Relaxed surfaces of NaSr15Ir8Ta8O48 (P1)

Miller indices refer to the conventional cell with roughly a = 11.3 Å, b = 11.2 Å, c = 11.2 Å, alpha = 60.1°, beta = 59.9°, gamma = 90.0°. A slab's termination, or an adsorbate's site, needn't be the most stable one. Unless it was free, the lattice is the bulk crystal's, which may come from another functional.

A (111) slab (16 Ir, 2 Na, 96 O, 30 Sr and 16 Ta atoms), relaxed in r2SCAN with the first 79 atoms held:
160
Lattice="11.2363 0 0 0.0057 11.2379 0 0 0 29.604" pbc="T T F"
O 1.138 1.376 11.71
Sr 4.22 1.456 11.694
O 6.972 1.642 11.713
Sr 7.043 4.227 11.72
O 6.754 7.008 11.715
Sr 9.871 7.033 11.704
O 1.378 7.257 11.714
Sr 9.795 1.379 11.81
O 9.823 3.965 11.78
Sr 1.346 4.143 11.798
O 4.46 4.169 11.776
Sr 4.149 6.965 11.811
O 4.204 9.568 11.776
Sr 6.969 9.767 11.793
O 10.083 9.8 11.776
O 2.692 5.443 13.53
O 8.308 11.071 13.523
O 5.424 0.129 13.56
O 2.982 2.67 13.58
O 8.302 5.458 13.574
O 11.062 5.732 13.568
O 8.595 8.292 13.57
O 2.66 11.039 13.571
Ir 1.397 1.394 13.731
Ir 7.011 1.4 13.736
Ir 1.404 7.01 13.737
Ir 7.015 7.02 13.735
Ta 4.206 9.826 13.735
Ta 9.828 9.825 13.735
Ta 4.243 4.206 13.757
Ta 9.791 4.206 13.759
O 11.054 0.12 13.9
O 8.602 2.654 13.874
O 0.124 2.977 13.883
O 5.735 2.967 13.946
O 5.421 5.767 13.86
O 2.984 8.287 13.917
O 0.106 8.574 13.943
O 5.753 8.61 13.891
Sr 4.267 1.449 15.66
O 3.93 4.236 15.7
Na 7.062 4.248 15.687
O 9.862 4.441 15.697
Sr 9.846 7.026 15.658
O 7.269 7.075 15.746
Sr 1.446 9.879 15.677
O 9.574 9.853 15.692
O 4.205 10.082 15.693
O 7.037 1.129 15.752
O 1.66 1.4 15.753
Sr 9.77 1.377 15.769
Sr 1.364 4.184 15.758
O 1.437 6.772 15.758
Sr 4.2 6.95 15.776
Sr 6.988 9.799 15.818
O 11.124 2.649 17.523
O 8.261 2.952 17.534
O 5.807 5.491 17.542
O 11.106 8.247 17.532
O 5.507 8.269 17.535
O 2.641 8.575 17.547
O 5.46 2.61 17.58
O 0.19 11.115 17.552
Ta 1.415 1.413 17.713
Ta 7.034 1.443 17.695
Ir 4.228 4.223 17.714
Ir 9.842 4.22 17.708
Ta 1.418 7.033 17.713
Ta 7.034 6.999 17.686
Ir 4.228 9.846 17.717
Ir 9.843 9.84 17.712
O 2.937 0.174 17.905
O 8.576 0.197 17.878
O 2.639 2.954 17.878
O 0.195 5.49 17.886
O 2.97 5.822 17.889
O 8.583 5.806 17.903
O 8.261 8.565 17.881
O 5.817 11.114 17.891
O 3.965 4.242 7.681
O 9.754 4.444 7.679
O 9.445 9.802 7.699
O 4.286 10.052 7.683
O 7.105 1.187 7.768
O 1.592 1.47 7.762
O 1.432 6.695 7.782
O 7.202 6.949 7.761
Sr 9.758 1.061 7.911
Sr 4.123 1.345 7.87
Sr 7.186 4.266 7.869
Sr 4.07 6.81 7.931
Sr 9.771 7.045 7.854
Sr 6.907 9.797 7.924
Sr 1.322 4.162 7.962
Na 1.784 10.003 7.984
O 5.447 8.213 9.546
O 0.158 11.053 9.541
O 5.46 2.606 9.551
O 11.043 2.587 9.557
O 8.231 2.93 9.62
O 5.777 5.438 9.58
O 11.04 8.193 9.608
O 2.64 8.519 9.557
Ta 1.349 1.362 9.681
Ta 7 1.395 9.71
Ir 4.183 4.182 9.71
Ir 9.809 4.198 9.714
Ta 1.373 7.032 9.683
Ta 6.978 7.002 9.714
Ir 4.207 9.809 9.699
Ir 9.794 9.793 9.711
O 2.931 0.17 9.873
O 8.543 0.159 9.921
O 2.582 2.924 9.903
O 0.163 5.46 9.905
O 2.93 5.777 9.923
O 8.531 5.778 9.895
O 8.194 8.544 9.886
O 5.784 11.09 9.881
Sr 1.431 9.84 11.653
O 1.153 1.419 19.716
O 7.028 1.686 19.72
O 9.856 3.982 19.71
O 4.504 4.199 19.712
Sr 7.102 4.278 19.731
O 6.781 7.022 19.712
O 1.391 7.305 19.718
O 4.254 9.606 19.714
O 10.116 9.812 19.71
Sr 4.297 1.437 19.778
Sr 1.43 4.202 19.848
Sr 9.891 7.061 19.777
Sr 7.052 9.816 19.822
Sr 1.482 9.897 19.783
Sr 9.816 1.394 19.852
Sr 4.222 7.016 19.856
O 2.897 2.84 21.545
O 2.866 5.573 21.53
O 8.488 5.596 21.528
O 11.221 5.613 21.54
O 8.515 8.457 21.548
O 2.878 11.218 21.533
O 5.612 11.23 21.548
O 8.485 11.19 21.535
Ta 4.313 4.213 21.567
Ta 9.86 4.189 21.563
Ta 4.254 9.81 21.568
Ta 9.925 9.832 21.567
Ir 1.442 1.425 21.652
Ir 7.057 1.414 21.663
Ir 1.44 7.033 21.658
Ir 7.062 7.04 21.653
O 11.229 0 21.752
O 5.635 2.844 21.796
O 8.5 2.835 21.772
O 0.033 2.88 21.77
O 5.615 5.62 21.76
O 0.019 8.466 21.795
O 2.884 8.458 21.763
O 5.654 8.495 21.774

A (111) slab (16 Ir, 2 Na, 96 O, 30 Sr and 16 Ta atoms), relaxed in r2SCAN with the first 78 atoms held:
160
Lattice="11.2363 0 0 0.0057 11.2379 0 0 0 29.6107" pbc="T T F"
O 5.402 0.077 11.703
O 2.934 2.637 11.705
O 8.236 5.384 11.706
O 11.005 5.712 11.695
O 8.563 8.253 11.715
O 2.648 11.041 11.709
Ir 1.355 1.365 11.869
Ir 6.98 1.355 11.872
Ta 4.167 4.17 11.869
Ta 9.782 4.17 11.87
Ir 1.356 6.983 11.871
Ir 6.978 6.976 11.866
Ta 4.136 9.789 11.893
Ta 9.825 9.788 11.892
O 10.996 0.112 11.995
O 0.092 2.955 12.026
O 5.399 5.703 12.034
O 2.947 8.237 12.008
O 5.705 8.56 12.018
O 8.559 2.631 12.052
O 5.681 2.918 12.077
O 0.08 8.549 12.081
Sr 4.186 1.371 13.792
O 3.913 4.197 13.827
Sr 7.021 4.224 13.812
O 9.78 4.427 13.828
Sr 9.849 7.031 13.794
Na 1.407 9.831 13.821
O 9.511 9.819 13.834
O 4.207 10.024 13.832
O 7.012 1.116 13.893
Sr 9.776 1.295 13.911
O 1.608 1.42 13.881
O 1.382 6.711 13.886
Sr 4.115 6.959 13.904
O 7.241 6.982 13.887
Sr 6.945 9.767 13.893
Sr 1.327 4.143 13.953
O 5.446 2.591 15.666
O 11.082 2.613 15.67
O 8.217 2.92 15.682
O 5.766 5.459 15.686
O 5.469 8.232 15.658
O 11.042 8.192 15.715
O 2.606 8.535 15.668
O 0.152 11.074 15.677
Ta 1.374 1.344 15.821
Ta 6.994 1.378 15.848
Ir 4.183 4.184 15.847
Ta 1.379 7.026 15.83
Ta 6.996 6.996 15.847
Ir 4.187 9.803 15.843
Ir 9.809 9.805 15.848
Ir 9.804 4.191 15.852
O 2.922 0.151 16.038
O 8.545 0.166 16.024
O 2.6 2.909 16.016
O 0.157 5.458 16.026
O 2.921 5.78 16.012
O 8.518 5.757 16.04
O 8.221 8.537 16.013
O 5.777 11.072 16.02
Sr 1.43 9.843 17.736
O 1.138 1.376 17.802
Sr 4.22 1.456 17.787
O 6.972 1.642 17.805
Sr 7.043 4.227 17.812
O 6.754 7.008 17.807
Sr 9.871 7.033 17.797
O 1.378 7.257 17.807
Sr 9.795 1.379 17.902
O 9.823 3.965 17.872
Sr 1.346 4.143 17.89
O 4.46 4.169 17.869
Sr 4.149 6.965 17.903
O 4.204 9.568 17.868
Sr 6.969 9.767 17.886
O 10.083 9.8 17.869
O 5.552 2.703 7.796
O 8.322 2.737 7.82
O 11.188 2.734 7.796
O 5.586 5.58 7.826
O 11.17 8.323 7.783
O 2.708 8.359 7.822
O 5.567 8.352 7.794
O 11.203 11.198 7.829
Ir 4.14 4.157 7.934
Ir 9.764 4.164 7.922
Ir 4.147 9.784 7.918
Ir 9.76 9.775 7.93
O 2.716 0.001 8.036
Ta 1.277 1.359 8.014
Ta 6.95 1.388 8.02
O 2.689 2.737 8.039
O 8.34 5.626 8.036
O 11.213 5.589 8.039
Ta 1.332 7.018 8.019
Ta 6.897 6.986 8.011
O 8.306 8.361 8.031
O 5.598 11.205 8.032
O 2.708 5.602 8.071
O 8.33 11.216 8.067
Sr 4.153 1.366 9.748
Sr 7 4.186 9.711
Sr 9.771 7.014 9.74
Sr 9.721 1.288 9.823
Sr 1.295 4.137 9.789
Sr 4.106 6.938 9.818
Sr 1.388 9.812 9.767
Sr 6.91 9.755 9.824
O 1.096 1.366 9.87
O 6.933 1.606 9.873
O 9.791 3.896 9.864
O 4.454 4.132 9.868
O 6.715 6.99 9.868
O 1.309 7.238 9.872
O 4.178 9.534 9.864
O 10.075 9.734 9.866
O 2.654 5.41 11.605
O 8.279 11.021 11.61
O 2.684 5.434 19.65
O 5.416 0.113 19.706
O 3.005 2.651 19.715
O 8.318 5.468 19.735
O 11.059 5.726 19.698
O 8.61 8.29 19.716
O 2.657 11.036 19.681
O 8.297 11.046 19.66
Ir 1.401 1.394 19.868
Ir 7.002 1.38 19.878
Ta 4.251 4.191 19.902
Ta 9.801 4.185 19.904
Ir 1.398 7.007 19.878
Ir 7.016 7.031 19.877
Ta 4.202 9.811 19.868
Ta 9.852 9.818 19.875
O 11.04 0.145 20.015
O 8.583 2.649 19.962
O 0.124 2.962 19.952
O 5.419 5.776 19.985
O 2.963 8.285 19.996
O 5.731 8.59 19.974
O 5.748 2.967 20.084
O 0.128 8.589 20.067
Na 7.046 4.559 21.519
Sr 9.804 6.966 21.633
Sr 9.558 1.327 21.738
Sr 4.299 1.406 21.661
Sr 1.399 4.214 21.677
Sr 4.056 6.913 21.728
Sr 7.061 9.765 21.712
Sr 1.479 10.042 21.657
O 3.922 4.277 21.812
O 9.909 4.362 21.82
O 9.615 9.885 21.823
O 4.132 10.015 21.817
O 7.04 1.042 21.896
O 1.644 1.352 21.899
O 1.456 6.786 21.911
O 7.224 7.107 21.893

A (1-10) slab (16 Ir, 2 Na, 96 O, 30 Sr and 16 Ta atoms), relaxed in r2SCAN with the first 75 atoms held:
160
Lattice="11.2426 0 0 -0.0198 11.2457 0 0 0 29.6019" pbc="T T F"
O 4.162 1.14 11.698
O 9.549 1.39 11.698
O 9.767 6.765 11.702
O 3.92 7 11.695
Sr 9.749 9.901 11.722
Sr 1.453 1.361 11.785
Sr 9.84 4.198 11.794
O 7.274 4.278 11.766
O 1.416 4.521 11.764
Sr 7.025 7.03 11.784
Sr 4.21 9.816 11.799
O 1.641 9.894 11.771
O 7.016 10.121 11.763
O 5.747 2.727 13.52
O 0.103 2.753 13.486
O 5.474 5.5 13.543
O 0.109 8.345 13.493
O 5.706 8.378 13.502
O 8.469 8.58 13.539
O 11.115 11.161 13.511
O 2.887 2.992 13.553
Ir 4.189 1.433 13.717
Ir 9.809 1.437 13.716
Ta 1.371 4.247 13.72
Ta 6.989 4.245 13.72
Ir 4.17 7.057 13.719
Ir 9.792 7.06 13.723
Ta 1.323 9.872 13.744
Ta 7.014 9.868 13.742
O 2.633 0.133 13.926
O 8.271 0.125 13.908
O 8.503 2.989 13.895
O 11.099 5.504 13.89
O 8.234 5.763 13.925
O 2.859 8.607 13.901
O 5.476 11.13 13.876
O 2.633 5.745 13.954
Sr 4.142 4.292 15.648
Sr 6.964 1.457 15.657
O 10.059 1.528 15.73
O 4.217 1.72 15.737
O 1.332 3.969 15.673
O 6.713 4.215 15.675
Sr 1.276 7.131 15.657
O 4.432 7.1 15.738
O 9.814 7.349 15.736
O 6.905 9.614 15.681
O 1.072 9.841 15.677
Sr 4.21 9.837 15.724
Na 9.753 9.901 15.655
Sr 1.372 1.378 15.77
Sr 9.841 4.213 15.769
Sr 7.025 7.052 15.77
O 5.694 0.212 17.535
O 8.256 2.69 17.526
O 2.922 5.543 17.506
O 8.515 5.577 17.463
O 0.051 5.821 17.522
O 2.63 8.317 17.515
O 2.891 11.19 17.453
O 8.535 11.162 17.488
Ta 9.784 1.418 17.666
Ta 4.165 1.453 17.692
Ir 1.346 4.257 17.692
Ir 6.97 4.265 17.697
Ta 4.155 7.075 17.692
Ta 9.778 7.103 17.672
Ir 1.338 9.885 17.692
Ir 6.966 9.89 17.692
O 0.087 0.219 17.879
O 2.64 2.694 17.851
O 11.016 2.975 17.887
O 5.681 5.834 17.865
O 8.243 8.317 17.879
O 5.386 8.609 17.884
O 1.148 4.016 7.683
O 6.944 4.185 7.665
O 6.969 9.6 7.673
O 1.138 9.746 7.667
O 10.012 1.508 7.756
O 4.279 1.571 7.751
O 9.883 7.233 7.755
O 4.426 7.255 7.764
Sr 1.397 1.488 7.919
Sr 6.891 1.653 7.855
Sr 9.908 4.135 7.907
Sr 6.992 6.974 7.912
Sr 1.343 7.101 7.854
Sr 4.411 9.785 7.934
Sr 9.851 9.787 7.879
Na 4.409 4.145 8.022
O 2.958 5.5 9.472
O 8.583 5.506 9.535
O 2.942 11.123 9.506
O 5.755 0.177 9.585
O 8.298 2.664 9.611
O 0.119 5.814 9.603
O 2.639 8.263 9.607
O 8.574 11.121 9.551
Ta 4.19 1.412 9.671
Ta 9.813 1.404 9.699
Ir 1.376 4.231 9.686
Ir 7.028 4.232 9.702
Ta 4.179 7.007 9.664
Ta 9.808 7.02 9.707
Ir 1.374 9.846 9.695
Ir 7.004 9.84 9.701
O 0.116 0.189 9.833
O 2.649 2.631 9.848
O 5.737 5.815 9.839
O 8.276 8.253 9.841
O 5.473 2.908 9.913
O 11.042 2.957 9.918
O 5.419 8.574 9.944
O 11.036 8.569 9.921
Sr 6.957 1.436 11.687
Sr 4.136 4.271 11.664
Sr 1.362 7.105 11.69
O 5.412 2.956 17.98
O 11.059 8.548 18.018
O 4.103 1.156 19.693
O 9.498 1.407 19.692
O 7.229 4.33 19.693
O 1.389 4.536 19.689
O 9.714 6.764 19.69
O 3.873 7.045 19.697
Sr 9.744 9.948 19.744
O 1.611 9.951 19.688
O 7.012 10.166 19.69
Sr 1.369 1.471 19.816
Sr 6.925 1.52 19.753
Sr 9.803 4.23 19.807
Sr 4.133 4.328 19.783
Sr 1.277 7.135 19.753
Sr 7.001 7.086 19.821
Sr 4.177 9.859 19.84
O 11.213 0.025 21.521
O -0.003 2.905 21.506
O 2.734 2.932 21.53
O 5.599 2.916 21.489
Ta 1.357 4.346 21.545
Ta 7.015 4.296 21.546
O 5.583 5.648 21.531
O 5.616 8.526 21.508
O 11.209 8.539 21.484
O 8.351 8.556 21.528
Ta 1.379 9.918 21.539
Ta 6.98 9.97 21.545
Ir 4.157 1.48 21.626
Ir 9.786 1.474 21.634
Ir 4.156 7.098 21.638
Ir 9.77 7.104 21.624
O 5.587 0.035 21.717
O 8.357 2.915 21.729
O 11.197 5.659 21.721
O 2.725 8.54 21.732
O 2.706 0.067 21.784
O 8.36 0.05 21.79
O 2.727 5.671 21.781
O 8.319 5.691 21.787

A (001) slab (16 Ir, 2 Na, 96 O, 30 Sr and 16 Ta atoms), relaxed in r2SCAN with the first 80 atoms held:
160
Lattice="11.2089 0 0 -0.0142 11.285 0 0 0 29.5567" pbc="T T F"
Sr 0.084 0.008 11.745
Sr 5.684 0.009 11.712
Sr 2.861 2.833 11.697
Sr 8.496 2.819 11.7
O 5.613 3.102 11.738
O 11.2 3.103 11.745
O 2.749 5.382 11.674
O 8.355 5.362 11.671
Sr 0.079 5.652 11.714
Sr 5.677 5.655 11.681
Sr 2.851 8.43 11.698
Sr 8.502 8.434 11.702
O 0.011 8.737 11.736
O 5.582 8.749 11.736
O 2.744 10.989 11.673
O 8.34 11.008 11.67
O 9.914 1.338 13.445
O 4.343 1.317 13.468
O 1.516 1.559 13.474
O 7.109 1.557 13.511
O 4.336 6.958 13.478
O 9.947 6.961 13.474
O 1.498 7.207 13.524
O 7.098 7.197 13.492
Ta -0.004 2.786 13.718
Ta 5.603 2.822 13.692
Ir 2.795 5.644 13.694
Ir 8.404 5.645 13.691
Ta -0.01 8.5 13.714
Ta 5.595 8.462 13.691
Ir 2.79 11.283 13.694
Ir 8.393 11.282 13.687
O 9.667 9.71 13.827
O 4.096 4.086 13.875
O 9.709 4.09 13.897
O 1.263 4.314 13.912
O 6.867 4.324 13.909
O 4.09 9.725 13.89
O 1.25 9.974 13.913
O 6.856 9.966 13.904
O 0.005 2.525 15.648
O 5.599 2.543 15.644
Sr 11.121 5.629 15.646
O 5.612 8.183 15.647
O 8.43 0.247 15.702
O 2.899 0.283 15.706
Sr 2.708 2.817 15.684
Sr 8.354 2.804 15.683
Sr 5.526 5.633 15.671
O 2.849 5.924 15.709
O 8.44 5.938 15.711
O 11.176 8.168 15.653
Sr 2.688 8.5 15.686
Sr 8.345 8.503 15.683
Sr 5.523 11.271 15.697
Na 11.136 11.274 15.68
O 1.298 4.377 17.435
O 6.908 4.37 17.438
O 1.287 10.022 17.443
O 4.063 4.135 17.478
O 9.672 4.141 17.461
O 4.052 9.774 17.478
O 9.653 9.764 17.523
O 6.901 10.013 17.459
Ta 2.764 11.282 17.643
Ta 8.429 11.283 17.639
Ir 0 2.818 17.658
Ir 5.605 2.816 17.661
Ta 2.8 5.642 17.66
Ta 8.402 5.641 17.663
Ir -0.008 8.469 17.664
Ir 5.599 8.46 17.671
O 7.143 1.497 17.833
O 1.538 7.152 17.842
O 4.306 1.259 17.887
O 9.89 1.293 17.896
O 1.554 1.522 17.868
O 4.304 6.899 17.884
O 9.903 6.908 17.89
O 7.136 7.14 17.862
O 0.104 2.601 7.645
O 0.049 8.261 7.641
O 5.625 8.406 7.634
O 2.843 0.224 7.732
O 8.449 0.245 7.728
O 5.607 2.452 7.658
O 2.671 5.856 7.734
O 8.563 5.905 7.736
Sr 5.487 11.277 7.846
Sr 11.145 0.131 7.869
Sr 2.746 2.764 7.857
Sr 8.154 2.778 7.851
Sr 11.164 5.757 7.891
Sr 2.708 8.367 7.88
Sr 8.236 8.388 7.857
Na 5.569 5.965 8.018
O 4.019 4.083 9.541
O 9.613 4.071 9.521
O 6.854 4.407 9.453
O 4.019 9.749 9.534
O 9.619 9.736 9.509
O 1.251 10.046 9.501
O 6.862 10.054 9.527
O 1.26 4.394 9.554
Ta 2.817 5.615 9.642
Ta 8.382 5.612 9.638
Ir 0.001 2.817 9.676
Ir 5.596 2.811 9.664
Ir 5.591 8.486 9.664
Ir 11.197 8.462 9.669
Ta 2.78 11.264 9.68
Ta 8.398 11.267 9.669
O 4.293 6.909 9.833
O 7.177 7.187 9.834
O 4.336 1.215 9.891
O 9.957 1.207 9.875
O 1.579 1.532 9.857
O 7.183 1.534 9.862
O 9.939 6.86 9.913
O 1.557 7.174 9.876
Sr 0.045 0.039 19.738
Sr 5.657 0.038 19.744
Sr 2.857 2.797 19.746
Sr 8.452 2.785 19.737
O 0.018 3.109 19.653
O 5.643 3.092 19.657
O 8.375 5.344 19.661
O 2.76 5.362 19.662
Sr 2.844 8.453 19.747
Sr 8.446 8.467 19.744
O 0.039 8.742 19.66
O 5.615 8.742 19.663
O 2.753 10.996 19.66
O 8.354 11.017 19.665
Sr 0.036 5.684 19.776
Sr 5.643 5.678 19.786
O 1.398 1.46 21.462
O 4.27 1.461 21.472
O 7.005 1.459 21.484
O 9.874 1.461 21.472
Ta 0.034 2.89 21.506
Ta 5.644 2.886 21.511
O 1.393 7.104 21.481
O 4.261 7.106 21.481
O 6.997 7.106 21.472
O 9.865 7.109 21.47
Ta 0.032 8.538 21.514
Ta 5.632 8.538 21.517
Ir 2.839 0.013 21.598
Ir 8.445 0.013 21.604
Ir 2.832 5.653 21.6
Ir 8.437 5.656 21.596
O 1.414 4.21 21.731
O 4.261 4.22 21.711
O 7.016 4.213 21.735
O 9.864 4.223 21.721
O 1.407 9.857 21.743
O 4.252 9.867 21.726
O 7.012 9.855 21.737
O 9.857 9.866 21.714

A (101) slab (16 Ir, 2 Na, 96 O, 30 Sr and 16 Ta atoms), relaxed in r2SCAN with the first 84 atoms held:
160
Lattice="11.2089 0 0 -5.595 9.7443 0 0 0 33.7943" pbc="T T F"
Ir 8.404 0 12.292
Ir 0.006 4.873 12.3
Ir 5.609 4.869 12.3
Ir -2.79 9.742 12.292
O 1.267 0.941 13.244
O 6.873 0.948 13.25
O 7.163 5.791 13.235
O 1.543 5.777 13.276
O 4.109 1.066 13.441
Sr 8.317 3.26 13.444
O 4.29 5.946 13.405
O -1.294 5.959 13.438
Sr 0.093 8.126 13.432
Sr 5.691 8.097 13.448
O 9.706 1.051 13.457
Sr 2.754 3.267 13.456
O -0.001 3.386 13.69
O 5.614 3.4 13.703
O 2.763 8.25 13.675
O -2.84 8.259 13.693
Ta 0.004 1.633 14.594
Ta 5.605 1.675 14.608
Ta -2.822 6.49 14.608
Ta 2.844 6.487 14.61
O -2.701 4.746 15.497
O 2.83 4.763 15.529
O 0.005 9.628 15.491
O 5.628 9.623 15.497
Sr 2.896 0.011 15.75
Sr 8.47 0 15.74
O 1.509 2.219 15.73
O 7.125 2.187 15.749
Sr -0.063 4.91 15.744
O 1.315 7.075 15.749
Na 5.55 4.895 15.751
O 6.91 7.057 15.751
O 4.314 2.292 15.946
O -1.533 7.23 15.933
O 4.067 7.271 15.915
O -1.256 2.322 15.95
Ir 2.807 3.265 16.9
Ir 8.413 3.27 16.894
Ir 0.013 8.147 16.893
Ir 5.615 8.137 16.89
O 1.27 4.204 17.847
O 6.874 4.207 17.835
O -4.048 9.044 17.861
O 1.55 9.068 17.858
Sr 0.084 1.648 18.034
Sr 5.693 1.676 18.015
Sr -2.897 6.506 18.009
Sr 2.76 6.502 18.009
O -1.281 9.225 18.041
O 4.317 9.225 18.031
O -1.495 4.332 18.051
O 4.081 4.29 18.1
O 2.755 1.78 18.291
O 8.368 1.793 18.304
O 0.027 6.658 18.291
O 5.591 6.671 18.3
Ta 2.809 0.027 19.196
Ta 8.412 0.03 19.195
Ta 0.01 4.902 19.196
Ta 5.613 4.898 19.152
O -0.004 3.142 20.094
O 5.635 3.149 20.104
O -2.737 8.017 20.096
O 2.855 8.01 20.084
O 1.512 5.472 20.343
O 7.121 5.493 20.316
O 1.308 0.576 20.358
O 6.918 0.582 20.362
Sr 2.916 3.296 20.371
Sr 8.475 3.296 20.376
Sr 5.535 8.136 20.373
Sr -0.059 8.154 20.356
O 9.681 0.733 20.535
O 4.072 0.751 20.531
O -1.25 5.599 20.546
O 4.361 5.594 20.545
Ir 0.009 1.66 21.5
Ir 5.615 1.664 21.5
Ir -2.79 6.536 21.491
Ir 2.819 6.533 21.492
O 6.387 7.018 8.224
Ir -3.044 6.691 8.436
Sr 8.061 0.102 8.642
Sr 2.999 0.509 8.589
O -1.667 7.894 8.585
O 1.586 2.621 8.742
O 7.231 2.633 8.674
O 1.06 7.281 8.673
Sr 0.284 4.791 8.784
O -2.534 4.984 8.837
Sr 5.57 4.609 8.868
O 4.331 2.577 9.028
O 5.657 0.101 9.143
O -1.162 2.692 9.056
O 2.977 5.006 9.149
O 3.938 7.988 9.078
O -4.952 9.643 9.089
Ta 8.493 3.148 9.924
Ta 2.842 3.314 9.919
Ta 0.026 8.143 9.914
Ta 5.566 8.144 9.913
O 8.391 1.451 10.892
Sr 0.118 1.575 10.871
O -0.099 6.314 10.896
O 5.562 6.314 10.862
O 2.819 1.445 10.965
Sr 5.557 1.654 11.048
Sr 2.88 6.564 10.984
O 6.925 3.905 11.129
O 1.305 3.873 11.203
O 1.488 8.665 11.164
Sr -2.683 6.467 11.33
O -1.569 4.03 11.442
O -4.072 8.569 11.35
O -1.308 8.778 11.392
O 4.484 8.957 11.434
O 4.115 3.929 11.458
O 1.575 2.573 22.405
O 7.166 2.603 22.451
O 4.244 2.727 22.54
O -1.352 2.778 22.509
Sr 5.771 4.908 22.52
Sr 0.065 4.968 22.531
O 6.932 7.415 22.494
O 1.261 7.451 22.461
Sr -2.896 9.694 22.481
Sr 8.391 0.078 22.736
O -1.515 7.503 22.705
O 4.134 7.575 22.658
O -0.014 0.125 22.83
O 5.625 0.152 22.848
O 2.749 5.009 22.827
O -2.826 5.099 22.883
Ta 2.805 3.272 23.801
Ta 8.508 3.3 23.868
Ta 0.005 8.183 23.899
Ta 5.618 8.229 23.91
O 8.509 1.642 24.698
O 5.565 6.29 24.768
O 0.123 6.38 24.817
O 6.836 3.895 24.915
O -1.202 4.054 24.941
Sr -2.778 6.604 24.871
Sr 2.868 6.902 24.863
O 1.455 8.845 24.876
O -3.973 8.982 24.855
O 1.462 2.416 25.124
O 4.401 8.818 25.128
O -1.345 9.096 25.052
Ir 2.837 0.823 25.219
Na -0.507 1.282 25.225
Sr 6.195 1.319 25.296
O 4.092 2.45 25.299
Ir 0.742 4.381 25.272
Ir 4.884 4.375 25.257
O 2.803 4.608 25.459
